Relaxed structures from a DFT study of the reaction Na-O + H2O → Na-OH + H-O of one molecule with one Na-O bond in amorphous Na2Si2O5

They can include metastable forms, forms that only their symmetry keeps from distorting, and reference structures, such as a clean host or a free molecule. Many lattices were held, and may come from another functional. Learned potentials proposed many of the starting structures, and made any amorphous part.

A cell of the film with the gas or its products, at a minimum along the reaction's path (2 H, 24 Na, 61 O and 24 Si atoms), relaxed in r2SCAN+rVV10:
111
Lattice="10.5863 -0.2178 0.1913 -0.2059 11.5864 0.1078 0.2022 0.1109 12.012" pbc="T T T"
Na 0.621 9.199 0.132
O 4.822 3.262 0.607
O 2.516 4.555 1.02
O 1.872 0.997 1.125
O 9.884 2.448 1.071
O 7.42 3.561 1.09
Si 9.055 3.78 1.1
Si 4.088 4.713 1.083
O 3.92 7.853 1.46
O 9.278 9.831 1.538
Na 4.082 1.209 1.573
Na 10.25 0.362 1.848
Na 1.411 2.976 2.072
O 4.92 5.23 2.331
O 8.651 7.333 2.325
O 9.287 4.688 2.464
H 1.783 5.044 2.727
O 1.533 7.849 2.709
Na 6.008 7.089 2.845
Si 3.128 8.203 2.796
Si 8.822 8.949 2.751
Na 6.117 3.471 2.989
O 3.195 9.786 3.154
Si 8.936 6.028 3.257
O 4.189 2.465 3.52
O 7.403 9.271 3.492
O 1.592 4.691 3.608
O 10.013 8.952 3.934
O 3.919 7.38 3.986
Si 0.5 7.956 3.973
Na 3.673 4.915 4.122
O 7.586 5.792 4.147
O 10.152 6.414 4.269
O 5.363 10.662 4.306
Si 3.79 10.455 4.522
O 7.986 -0.065 4.714
O 3.209 0.252 4.663
Si 6.859 10.168 4.785
Si 3.827 1.764 4.874
H 3.816 7.811 4.857
Na 10.583 3.78 4.951
O 6.772 3.531 5.139
O 9.917 1.734 5.352
O 1.238 8.161 5.378
Si 7.514 4.957 5.576
O 2.668 2.477 5.8
O 3.5 9.43 5.752
Si 8.837 0.727 5.91
O 5.126 1.562 5.87
O 6.818 9.332 6.133
Na 1.1 0.71 6.173
Si 6.359 2.473 6.324
O 8.888 4.737 6.281
O 3.986 4.666 6.393
Na 9.782 9.319 6.413
O 6.38 5.779 6.471
Na 0.07 6.308 6.496
Si 2.098 8.978 6.6
O 7.607 1.564 6.789
Si 2.644 3.776 6.799
O 1.314 4.589 6.784
O 1.256 10.212 7.091
O 9.17 11.27 7.087
Si 5.27 4.951 7.389
Na 10.11 3.072 7.52
Na 7.542 7.579 7.518
Na 4.901 8.58 7.483
O 5.971 3.447 7.591
O 2.653 7.966 7.68
O 9.719 7.666 7.894
Na 7.208 10.838 8
O 0.84 1.662 8.288
O 2.985 3.28 8.356
O 3.329 0.713 8.725
O 4.868 5.699 8.708
Na 2.452 6.059 8.68
Na 10.45 10.902 8.949
Si 2.226 1.935 8.962
Na 7.633 2.641 9.008
O 6.669 8.923 9.079
Si 9.878 7.397 9.45
O 5.837 0.802 9.649
O 9.48 3.713 9.557
O 0.324 6.267 9.639
Na 2.035 9.18 9.554
O 4.39 10.097 9.649
Si 4.355 0.11 9.802
O 8.574 6.389 9.95
O 8.441 0.577 10.184
Na 4.346 3.927 10.197
Si 9.587 5.096 10.274
Si 5.773 9.38 10.284
Na 6.393 6.113 10.362
O 10.262 8.646 10.353
O 2.167 2.182 10.593
O 6.633 3.785 10.594
Na 10.251 1.883 10.711
Si 6.998 0.464 10.811
O 0.905 11.365 11.065
O 5.311 8.153 11.203
O 3.774 0.297 11.306
O 2.592 7.758 11.317
O 6.459 10.483 11.312
Na 9.024 10.195 11.382
Si 2.175 0.799 11.59
O 4.569 5.892 11.811
O 9.688 4.946 11.917
Na 1.321 5.942 11.904
Si 4.026 7.443 11.901
Si 6.53 3.114 12.007
O 6.668 1.457 12.064

A cell of the film after the gas was taken out (24 Na, 60 O and 24 Si atoms), relaxed in r2SCAN+rVV10:
108
Lattice="10.5863 -0.2178 0.1913 -0.2059 11.5864 0.1078 0.2022 0.1109 12.012" pbc="T T T"
O 6.401 1.382 0.169
Na 1.136 5.991 0.476
O 4.794 3.335 0.732
O 1.933 0.959 1.059
O 9.952 2.461 1.139
O 7.467 3.578 1.104
Si 9.098 3.78 1.138
Si 4.17 4.823 1.268
O 3.892 7.954 1.401
O 9.287 9.742 1.407
Na 10.261 0.263 1.567
Na 4.15 1.145 1.656
O 2.633 4.76 1.711
Na 1.502 2.914 1.842
O 5.221 5.363 2.318
O 8.691 7.293 2.314
O 9.35 4.654 2.546
O 1.609 7.826 2.732
Si 8.854 8.929 2.676
Si 3.232 8.2 2.863
Na 6.062 7.255 2.98
Na 6.178 3.532 3.061
O 3.188 9.824 3.117
Si 8.993 6.04 3.295
O 7.445 9.31 3.403
O 4.109 2.741 3.568
O 10.026 8.941 3.862
Na 3.612 5.165 3.985
O 4 7.443 4.014
Si 0.559 8.006 3.959
O 7.687 5.875 4.248
O 10.31 6.368 4.214
O 5.391 10.65 4.258
O 3.301 0.374 4.443
Si 3.798 10.502 4.461
Si 6.877 10.14 4.735
O 7.999 -0.094 4.772
Si 3.882 1.847 4.842
Na 10.448 3.757 4.866
O 6.882 3.591 5.18
O 9.954 1.695 5.418
O 1.189 8.292 5.394
O 5.251 1.577 5.718
Si 7.589 5.021 5.663
O 3.433 9.677 5.791
O 2.786 2.414 5.92
Si 8.855 0.696 5.969
O 6.812 9.21 6.021
Na 4.723 7.805 6.163
Na 1.131 0.671 6.277
Si 6.42 2.492 6.307
O 1.336 4.555 6.29
O 4.017 4.723 6.378
O 8.966 4.778 6.352
O 6.408 5.797 6.545
Na 9.783 9.283 6.505
Si 2.13 9.04 6.616
Si 2.656 3.839 6.728
Na 0.215 6.37 6.667
O 7.642 1.582 6.819
O 9.122 11.234 7.169
O 1.251 10.18 7.272
Si 5.28 4.932 7.427
Na 10.164 3.125 7.55
O 5.947 3.414 7.584
O 2.696 7.899 7.556
Na 7.38 7.695 7.674
O 9.577 7.62 7.918
Na 7.001 10.76 7.851
O 0.867 1.657 8.333
O 2.802 3.491 8.347
O 3.518 0.985 8.712
O 4.901 5.647 8.766
Si 2.251 2.042 8.96
Na 7.588 2.619 9.083
Na 2.673 6.424 9.145
Na 10.355 10.91 9.089
O 6.915 9.106 9.343
Si 9.852 7.383 9.458
Na 2.04 9.386 9.479
O 9.462 3.704 9.642
O 0.324 6.25 9.556
O 4.44 10.228 9.616
O 6.038 0.83 9.678
Si 4.5 0.253 9.764
O 8.595 6.383 10.097
Na 4.306 3.942 10.248
Si 9.643 5.1 10.336
O 10.28 8.639 10.325
Si 5.745 9.451 10.331
Na 6.383 6.098 10.45
O 8.54 0.472 10.551
O 2.204 2.269 10.602
Na 10.285 1.879 10.722
O 6.561 3.785 10.661
O 1.198 11.323 10.914
Si 7.031 0.441 10.994
O 5.197 8.122 11.067
O 3.954 0.497 11.273
O 2.511 7.731 11.271
Na 8.617 9.75 11.289
Si 2.326 0.822 11.521
O 6.295 10.511 11.502
O 4.371 5.874 11.872
Si 3.947 7.484 11.897
O 9.816 4.95 11.989
Na 0.828 9.369 12.033
Si 6.491 3.143 12.089

A cell of the film with the gas or its products, at a minimum along the reaction's path (2 H, 24 Na, 61 O and 24 Si atoms), relaxed in r2SCAN+rVV10:
111
Lattice="12.013 0.8759 -0.0353 0.8504 10.7735 -0.0115 -0.0292 -0.0181 11.2346" pbc="T T T"
Na 8.169 1.308 0.155
O 0.807 3.005 0.166
O 8.964 7.992 0.154
O 3.101 8.489 0.376
Na 4.478 6.566 0.477
O 11.391 6.821 0.451
O 7.654 10.25 0.465
Na 3.279 1.577 0.685
O 5.153 10.081 0.712
O 7.346 3.364 0.856
Na 7.612 5.802 0.965
Na 1.36 7.118 1.206
Si 8.34 9.008 1.229
O 2.864 5.391 1.353
Si 4.017 9.28 1.484
Si 0.849 3.061 1.75
O 4.917 3.792 1.788
O 9.547 5.701 2.025
Si 11.002 6.272 2.007
O 7.348 8.059 2.105
O 9.469 9.771 2.099
Si 6.44 3.186 2.175
O 11.982 2.656 2.251
O 6.113 1.539 2.398
O 2.399 2.973 2.352
Si 3.459 4.333 2.408
O 12.198 5.25 2.41
O 4.75 8.104 2.354
O 3.071 10.222 2.402
O 9.94 1.106 2.933
O 11.294 7.629 2.858
O 1.073 8.607 3.042
Si 6.15 8.339 3.223
Si 9.864 10.635 3.399
Si 11.233 1.955 3.475
O 7.035 3.797 3.527
O 6.276 9.945 3.468
Si 6.083 0.621 3.716
Si 2.171 9.695 3.689
O 3.631 4.735 3.941
Si 11.959 8.637 3.924
Na 8.704 5.282 4.052
O 0.324 0.129 4.246
O 8.523 11.169 4.168
O 10.737 9.693 4.386
O 10.57 3.016 4.516
O 6.216 7.424 4.502
Na 2.849 6.696 4.708
Na 2.798 2.72 4.768
Na 5.72 5.1 4.8
O 3.089 9.101 4.816
O 5.191 1.321 4.856
Na 8.2 2.559 5.214
O 0.658 7.195 5.216
O 10.516 5.555 5.443
Si 11.173 4.137 5.572
O 0.81 3.066 5.713
Na 4.748 8.405 6.311
Na 7.458 7.327 6.399
Si 5.079 1.681 6.455
O 7.57 5.016 6.525
Na 1.662 8.832 6.467
O 6.308 2.736 6.631
Na 0.661 5.699 6.718
Na 10.028 9.903 6.69
O 3.684 2.295 6.834
O 8.973 1.401 7.028
O 2.919 6.916 6.982
O 10.996 3.573 7.137
O 6.227 11.073 7.269
Si 0.686 2.709 7.415
Na 11.106 1.245 7.544
Si 6.859 3.992 7.509
O 8.119 9.175 7.586
Na 9.56 5.209 7.699
O 11.989 9.815 7.803
O 5.86 7.205 7.944
O 1.062 1.283 7.975
O 1.133 4.035 8.154
Na 3.346 4.082 8.155
Si 7.321 10.356 8.272
O 5.577 4.575 8.364
Si 8.584 1.794 8.522
Si 2.81 7.157 8.53
O 7.885 3.341 8.613
Na 3.164 0.906 8.705
O 7.395 0.731 9.015
Si 5.455 6.124 9.015
O 3.059 8.743 8.96
O 1.257 6.898 9.101
Si 12.188 9.064 9.165
O 3.811 6.2 9.399
Na 7.616 7.735 9.387
O 6.378 9.755 9.518
O 9.701 1.868 9.68
O 10.819 8.422 9.72
O 9.599 6.036 9.77
Na 0.772 4.829 10.139
Na 11.995 2.067 10.215
O 6.221 6.116 10.423
O 0.861 9.117 10.386
Si 2.482 9.428 10.35
O 3.1 3.642 10.483
O 2.01 0.153 10.57
O 5.067 1.363 10.602
Na 5.589 3.482 10.566
Si 10.184 7.232 10.615
H 2.207 3.227 10.699
Na 9.1 3.965 10.653
Si 6.237 10.641 10.894
H 3.1 4.375 11.161

A cell of the film with the gas or its products, at a minimum along the reaction's path (2 H, 24 Na, 61 O and 24 Si atoms), relaxed in r2SCAN+rVV10:
111
Lattice="12.013 0.8759 -0.0353 0.8504 10.7735 -0.0115 -0.0292 -0.0181 11.2346" pbc="T T T"
Na 9.668 3.934 0.125
O 9.026 8.141 0.113
Na 8.01 1.398 0.207
O 0.692 3.035 0.292
O 3.21 8.418 0.276
Na 2.904 1.66 0.443
O 11.401 6.951 0.533
Na 4.453 6.333 0.577
O 7.557 10.265 0.556
Na 7.751 5.806 0.705
O 4.997 10.302 0.728
O 7.379 3.465 0.943
Na 1.347 7.195 1.21
Si 8.385 9.069 1.249
Si 4.021 9.254 1.432
Si 0.859 3.175 1.856
O 4.958 4.019 1.942
O 9.633 5.538 1.933
O 2.876 5.688 1.961
Si 11 6.303 2.041
O 7.497 8.029 2.136
O 9.488 9.908 2.085
Si 6.457 3.304 2.249
O 4.89 8.145 2.251
O 6.085 1.658 2.424
O 2.446 3.064 2.358
O 2.952 10.049 2.356
O 12.043 2.811 2.519
O 12.281 5.413 2.491
Si 3.492 4.395 2.672
O 10.001 1.165 2.982
O 11.008 7.619 3.002
O 0.932 8.507 3.093
Si 6.247 8.356 3.181
O 6.392 9.967 3.366
Si 9.871 10.725 3.42
Si 11.281 1.958 3.623
O 7.108 3.836 3.607
Si 6.099 0.67 3.686
Si 2.098 9.553 3.675
Na 8.745 5.374 3.999
Si 11.796 8.604 4.011
O 8.534 11.292 4.167
O 0.36 0.044 4.283
O 3.672 4.489 4.273
Na 2.603 6.567 4.49
O 6.266 7.47 4.486
O 10.656 9.754 4.452
Na 2.726 2.276 4.605
O 10.608 2.874 4.788
Na 5.813 5.173 4.782
O 3.031 8.935 4.774
O 5.142 1.218 4.851
Na 8.214 2.641 5.261
O 10.553 5.528 5.348
O 12.508 8.04 5.274
Si 11.227 4.154 5.644
O 0.876 3.054 5.669
Na 4.679 8.19 6.152
Si 5.038 1.678 6.419
O 6.195 2.823 6.506
Na 7.446 7.344 6.49
Na 1.602 8.782 6.479
O 7.601 5.029 6.607
O 3.582 2.167 6.739
Na 3.394 4.434 6.688
Na 12.438 6.527 6.804
Na 9.957 9.994 6.79
O 2.951 6.76 6.859
O 8.924 1.536 7.132
O 11.194 3.811 7.281
O 5.426 0.401 7.356
Si 0.903 2.712 7.368
Na 11.067 1.33 7.489
Si 6.749 4.011 7.477
O 8.059 9.189 7.696
O 1.064 1.226 7.869
O 11.943 9.895 7.88
O 5.726 7.251 7.967
O 1.604 3.95 8.072
Na 9.435 4.905 8.107
O 5.406 4.621 8.194
Na 3.064 0.527 8.437
Si 2.743 7.036 8.397
Si 7.3 10.402 8.366
Si 8.517 1.877 8.636
O 7.621 3.313 8.679
O 1.164 6.767 8.839
O 2.94 8.639 8.828
H 3.033 3.213 9.026
Si 5.311 6.102 8.973
O 7.442 0.7 9.138
Si 12.138 8.927 9.103
O 3.677 6.147 9.398
Na 7.475 7.756 9.458
O 10.775 8.177 9.525
O 6.274 9.88 9.588
O 9.641 2.071 9.771
O 3.402 3.105 9.931
H 4.12 2.411 9.973
Na 12.042 2.207 10.075
O 9.459 5.907 10.08
Na 1.62 4.598 10.221
Si 2.425 9.268 10.278
O 6.116 6.031 10.359
O 0.855 8.766 10.447
O 2.7 10.798 10.411
Na 5.926 3.63 10.46
O 5.182 1.512 10.724
Si 10.178 7.184 10.659
Si 6.185 10.748 10.983

A cell of the film with the gas or its products, at a minimum along the reaction's path (2 H, 24 Na, 61 O and 24 Si atoms), relaxed in r2SCAN+rVV10:
111
Lattice="12.013 0.8759 -0.0353 0.8504 10.7735 -0.0115 -0.0292 -0.0181 11.2346" pbc="T T T"
Na 7.754 1.484 0.062
O 9.08 8.077 0.109
O 0.899 2.955 0.213
O 3.136 8.378 0.223
Na 4.047 6.04 0.308
O 11.457 6.894 0.287
Na 3.2 1.654 0.385
O 7.624 10.219 0.496
O 5.086 10.112 0.616
Na 7.616 5.868 0.826
O 7.317 3.525 0.939
Na 11.86 9.316 0.906
Si 8.403 9.023 1.214
Si 4.021 9.178 1.346
Si 0.907 3.085 1.778
O 9.697 5.569 1.779
Si 11.082 6.299 1.818
O 4.957 3.935 2.045
O 9.57 9.832 2.023
O 7.486 8.041 2.131
H 1.916 5.519 2.193
O 2.891 5.602 2.21
O 4.836 8.092 2.25
O 3.01 10.103 2.23
Si 6.492 3.278 2.293
O 0.377 4.554 2.31
O 6.181 1.618 2.427
O 11.93 2.831 2.375
O 2.43 2.975 2.457
O 11.176 7.67 2.707
Si 3.547 4.188 2.83
O 10.023 1.074 2.956
O 0.945 8.654 2.964
Si 6.197 8.341 3.159
O 6.325 9.961 3.374
Si 9.903 10.63 3.398
Si 11.264 1.966 3.537
O 7.138 3.815 3.646
Si 2.159 9.649 3.557
Si 6.118 0.63 3.695
Na 8.789 5.319 3.82
Si 11.925 8.566 3.838
O 0.429 0.146 4.182
O 8.558 11.149 4.151
O 3.709 4.362 4.391
O 10.72 9.618 4.375
Na 3.009 6.674 4.482
O 6.227 7.446 4.458
O 10.568 2.898 4.664
O 3.086 9.03 4.66
O 5.231 1.291 4.86
Na 2.721 2.333 4.921
Na 5.804 5.023 5.027
O 0.697 7.013 5.022
Na 8.22 2.618 5.303
O 10.434 5.514 5.327
Si 11.129 4.142 5.604
O 0.775 3.112 5.714
Na 4.797 8.375 6.186
Na 1.599 8.729 6.261
Na 7.484 7.277 6.389
Si 5.149 1.601 6.478
Na 1.156 5.476 6.451
Na 9.982 9.915 6.648
O 6.308 2.722 6.678
O 7.618 4.963 6.66
O 2.999 6.977 6.752
O 3.716 2.062 6.923
O 8.976 1.413 7.063
O 10.996 3.683 7.203
O 6.401 10.963 7.187
Si 0.69 2.741 7.422
Na 11.106 1.253 7.461
Si 6.878 3.936 7.617
O 11.978 9.841 7.64
Na 9.6 5.37 7.661
O 8.193 9.05 7.655
O 1.029 1.275 7.886
O 5.852 7.167 7.887
O 1.252 4.01 8.164
Si 2.826 7.154 8.299
Si 7.401 10.268 8.283
Na 3.034 0.499 8.449
O 5.582 4.541 8.416
Na 3.439 3.731 8.466
Si 8.622 1.746 8.581
O 7.837 3.236 8.746
O 1.252 6.866 8.778
O 3.043 8.734 8.793
Si 12.19 8.993 8.938
O 7.485 0.612 9.047
Si 5.397 6.116 8.977
O 3.741 6.182 9.207
Na 7.539 7.67 9.406
O 10.821 8.345 9.507
O 6.372 9.756 9.5
O 9.747 1.831 9.728
O 9.459 6.022 9.773
Na 12.073 2.147 10.114
Na 1.166 4.889 10.155
O 0.85 8.973 10.241
Si 2.477 9.317 10.235
O 6.065 6.174 10.433
O 2.799 10.831 10.437
Si 10.186 7.217 10.483
O 5.244 1.396 10.664
Na 5.54 3.585 10.673
O 3.327 3.942 10.735
Na 9.225 3.94 10.782
Si 6.241 10.633 10.883
H 2.498 3.542 11.036

A cell of the film after the reaction (2 H, 24 Na, 61 O and 24 Si atoms), relaxed in r2SCAN+rVV10:
111
Lattice="12.013 0.8759 -0.0353 0.8504 10.7735 -0.0115 -0.0292 -0.0181 11.2346" pbc="T T T"
Na 7.736 1.526 0.126
O 9.066 8.073 0.127
O 0.898 2.926 0.215
O 11.461 6.904 0.242
O 3.129 8.402 0.229
Na 3.181 1.674 0.345
Na 3.971 6.065 0.315
O 7.625 10.219 0.541
O 5.088 10.13 0.643
Na 7.588 5.889 0.821
Na 11.882 9.336 0.903
O 7.271 3.574 1.007
Si 8.391 9.007 1.245
Si 4.007 9.205 1.355
O 9.696 5.583 1.717
Si 0.871 3.072 1.78
Si 11.084 6.31 1.771
O 7.456 8.019 2.149
O 9.555 9.786 2.08
O 4.905 3.851 2.173
H 1.908 5.519 2.232
O 2.886 5.577 2.246
O 3.004 10.134 2.243
O 0.368 4.56 2.276
O 4.796 8.113 2.279
O 11.846 2.857 2.373
Si 6.475 3.269 2.364
O 6.266 1.591 2.478
O 2.373 2.95 2.505
O 11.201 7.682 2.655
Si 3.485 4.156 2.906
O 10.017 1.03 2.988
O 0.97 8.663 2.986
Si 6.172 8.336 3.18
O 6.34 9.948 3.407
Si 9.925 10.571 3.45
Si 11.228 1.973 3.548
Si 2.155 9.69 3.576
Si 6.165 0.601 3.743
O 7.112 3.816 3.717
Na 8.747 5.324 3.729
Si 11.972 8.512 3.821
O 0.43 0.194 4.178
O 8.588 11.08 4.23
Na 3.198 6.832 4.362
O 10.774 9.558 4.406
O 3.582 4.365 4.476
O 6.151 7.434 4.476
O 10.529 2.872 4.698
O 3.078 9.11 4.705
O 5.271 1.28 4.892
Na 2.663 2.173 4.911
O 0.781 6.885 4.933
Na 5.751 4.946 5.12
O 10.376 5.513 5.202
Na 8.224 2.671 5.364
O 0.741 3.096 5.648
Si 11.097 4.178 5.56
Na 1.734 5.197 6.007
Na 1.533 8.58 6.225
Na 4.788 8.434 6.273
Na 7.426 7.262 6.404
Si 5.157 1.609 6.504
O 6.289 2.756 6.71
O 7.633 4.969 6.749
O 3.035 6.975 6.74
Na 9.954 9.947 6.676
O 3.704 2.049 6.906
O 8.972 1.452 7.117
O 10.988 3.809 7.187
O 6.411 10.989 7.241
Na 11.122 1.309 7.34
Si 0.676 2.834 7.384
Na 9.656 5.558 7.572
O 11.974 9.894 7.632
Si 6.877 3.939 7.688
O 8.167 9.039 7.661
O 0.991 1.381 7.908
O 5.825 7.17 7.924
O 1.33 4.113 8.026
Si 2.802 7.144 8.284
Si 7.408 10.263 8.321
Na 2.966 0.488 8.39
Na 3.445 3.677 8.512
O 5.561 4.545 8.457
Si 8.624 1.746 8.645
O 7.779 3.203 8.833
O 1.231 6.91 8.779
O 3.051 8.727 8.781
Si 12.183 9.043 8.932
Si 5.358 6.12 9.008
O 7.525 0.569 9.095
O 3.7 6.173 9.215
Na 7.515 7.661 9.422
O 10.804 8.425 9.522
O 6.38 9.759 9.54
O 9.456 6.078 9.724
O 9.739 1.86 9.795
Na 12.05 2.118 10.093
Na 1.146 4.876 10.077
O 0.857 9.02 10.232
Si 2.491 9.328 10.217
O 2.828 10.841 10.405
O 6.013 6.186 10.471
Si 10.179 7.259 10.461
O 5.275 1.412 10.708
Na 5.525 3.613 10.721
O 3.308 3.947 10.766
Na 9.23 3.991 10.777
Si 6.253 10.645 10.917
H 2.476 3.583 11.103

A cell of the film after the gas was taken out (24 Na, 60 O and 24 Si atoms), relaxed in r2SCAN+rVV10:
108
Lattice="12.013 0.8759 -0.0353 0.8504 10.7735 -0.0115 -0.0292 -0.0181 11.2346" pbc="T T T"
O 8.968 8.134 0.083
O 1.042 3.011 0.235
Na 8.217 1.33 0.254
O 3.186 8.382 0.3
O 11.374 6.929 0.428
O 7.572 10.351 0.51
Na 3.004 1.586 0.575
Na 4.415 6.292 0.624
O 5.061 10.19 0.722
Na 7.632 5.852 0.825
O 7.339 3.416 0.897
Na 1.337 7.163 1.215
Si 8.346 9.109 1.195
Si 4.025 9.219 1.435
Si 0.945 3.156 1.807
O 9.602 5.563 1.865
Si 10.99 6.295 1.942
O 4.949 4.03 1.97
O 9.492 9.91 2.018
O 2.865 5.684 2.064
O 7.449 8.092 2.102
Si 6.444 3.282 2.228
O 12.026 2.788 2.341
O 4.849 8.109 2.296
O 2.986 10.081 2.336
O 6.033 1.65 2.402
O 12.257 5.374 2.359
O 2.462 3.055 2.486
Si 3.506 4.395 2.76
O 9.987 1.168 2.914
O 11.074 7.609 2.906
O 0.945 8.551 3.037
Si 6.221 8.369 3.191
O 6.332 9.981 3.388
Si 9.87 10.719 3.36
Si 11.278 1.987 3.505
O 7.14 3.808 3.568
Si 2.104 9.595 3.641
Si 6.079 0.673 3.673
Si 11.823 8.611 3.934
Na 8.829 5.287 3.973
O 8.528 11.278 4.107
O 0.358 0.101 4.205
O 3.725 4.494 4.351
O 10.658 9.736 4.377
Na 2.669 6.6 4.498
O 6.278 7.481 4.491
O 10.607 2.953 4.635
Na 2.771 2.278 4.688
O 5.168 1.268 4.85
Na 5.87 5.157 4.797
O 3.02 8.977 4.756
Na 8.23 2.582 5.25
O 12.533 8.049 5.197
O 10.567 5.526 5.434
Si 11.238 4.123 5.626
O 0.877 3.011 5.678
Na 4.655 8.254 6.222
Si 5.091 1.677 6.434
O 6.274 2.799 6.54
Na 7.404 7.372 6.495
Na 1.631 8.768 6.456
O 7.568 5.065 6.593
O 3.656 2.193 6.788
Na 3.397 4.419 6.826
Na 0.482 5.69 6.777
Na 10.004 9.952 6.751
O 2.912 6.765 6.884
O 8.965 1.48 7.126
O 11.145 3.683 7.233
O 6.341 11.136 7.295
Si 0.864 2.706 7.394
Si 6.797 4.011 7.494
Na 11.112 1.308 7.575
O 8.117 9.176 7.71
O 11.993 9.882 7.832
Na 9.51 5.104 7.858
O 1.109 1.256 7.959
O 5.697 7.189 7.992
O 1.472 4.009 8.055
O 5.448 4.551 8.269
Si 2.734 7.016 8.431
Si 7.343 10.396 8.355
Si 8.565 1.865 8.622
Na 3.189 0.933 8.7
O 7.742 3.345 8.662
O 1.151 6.777 8.897
O 2.978 8.598 8.872
Si 5.301 6.048 9.015
O 7.428 0.746 9.136
Si 12.152 8.972 9.103
O 3.648 6.055 9.397
Na 7.437 7.733 9.449
O 10.752 8.305 9.533
O 6.319 9.858 9.563
O 9.687 2.014 9.77
O 9.446 5.99 9.911
Na 1.422 4.693 10.112
Na 0.083 1.303 10.195
Si 2.459 9.273 10.291
Na 5.929 3.437 10.379
O 6.079 6.009 10.413
O 0.862 8.844 10.428
O 2.771 10.79 10.462
O 4.933 1.476 10.621
Si 10.138 7.238 10.581
Si 6.158 10.757 10.932
Na 9.384 3.997 11.105
